Relaxed structures: P-6m2 LiPd(10-10) on P4/nmm PaAs2(001)

3 cells of LiPd(10-10) on 2 of PaAs2(001), with [0001] along [100]; the film is strained by −3.1% and −3.5% in the plane and +2.8% along its normal. The learned potential PET-MAD placed the film on the substrate, for up to three pairs of terminations. DFT then relaxed up to 6 Å on each side of the interface, with the rest of the substrate held and the rest of the film rigid, and the same atoms of each slab alone.

The interface (16 As, 15 Li, 8 Pa and 15 Pd atoms), relaxed in r2SCAN+rVV10:
54
Lattice="3.9977 0 0 0 7.9954 0 0 0 40.32" pbc="T T F"
As 1.992 0.003 6.797
As 1.992 4 6.797
Pa 3.994 2.005 7.549
Pa 3.994 6.003 7.549
As 1.99 1.989 9.787
As 0.004 3.993 9.786
As 1.99 5.986 9.787
As 0.004 7.99 9.786
Pa 1.999 0 12.058
Pa 1.999 3.998 12.058
As 0 1.999 12.731
As 0 5.997 12.731
As 1.999 0 14.99
As 1.999 3.998 14.99
Pa 0 1.999 15.663
Pa 0 5.997 15.663
As 1.985 2.004 17.929
As 3.994 3.988 17.941
As 1.988 5.956 17.928
As 3.992 7.978 17.909
Pa 2.002 7.974 20.128
Pa 2.001 3.97 20.216
As 3.996 1.958 20.973
As 3.997 5.998 21.018
Pd 1.989 1.604 22.626
Pd 1.986 6.835 22.688
Pd 1.98 4.253 22.854
Li 3.987 0.23 23.281
Li 3.983 2.851 23.542
Li 3.982 5.609 23.668
Pd 1.984 0.231 25.074
Pd 1.983 2.888 25.221
Pd 1.983 5.568 25.295
Li 3.981 1.52 26.028
Li 3.981 4.204 26.095
Li 3.981 6.957 26.059
Pd 1.982 1.556 27.628
Pd 1.981 4.222 27.668
Pd 1.982 6.901 27.651
Li 3.98 0.229 28.569
Li 3.98 2.895 28.569
Li 3.98 5.56 28.569
Pd 1.984 0.23 30.103
Pd 1.984 2.895 30.103
Pd 1.984 5.56 30.103
Li 3.984 1.568 31.042
Li 3.984 4.234 31.042
Li 3.984 6.899 31.042
Pd 1.984 1.558 32.533
Pd 1.984 4.223 32.533
Pd 1.984 6.889 32.533
Li 3.982 0.224 33.594
Li 3.982 2.889 33.594
Li 3.982 5.555 33.594

The strained slab of P-6m2 LiPd(10-10) alone (15 Li and 15 Pd atoms), relaxed in r2SCAN+rVV10:
30
Lattice="3.9977 0 0 0 7.9954 0 0 0 24" pbc="T T F"
Pd 1.976 1.54 6.587
Pd 1.976 4.205 6.588
Pd 1.976 6.87 6.588
Li 3.975 0.207 7.219
Li 3.975 2.872 7.221
Li 3.975 5.537 7.222
Pd 1.976 0.207 8.967
Pd 1.976 2.872 8.967
Pd 1.976 5.537 8.967
Li 3.975 1.539 9.804
Li 3.975 4.205 9.805
Li 3.975 6.87 9.804
Pd 1.976 1.539 11.406
Pd 1.976 4.204 11.406
Pd 1.976 6.869 11.406
Li 3.974 0.206 12.309
Li 3.974 2.871 12.309
Li 3.974 5.536 12.309
Pd 1.978 0.207 13.843
Pd 1.978 2.872 13.843
Pd 1.978 5.537 13.843
Li 3.978 1.545 14.782
Li 3.978 4.21 14.782
Li 3.978 6.875 14.782
Pd 1.978 1.535 16.274
Pd 1.978 4.2 16.274
Pd 1.978 6.865 16.274
Li 3.976 0.201 17.334
Li 3.976 2.866 17.334
Li 3.976 5.531 17.334
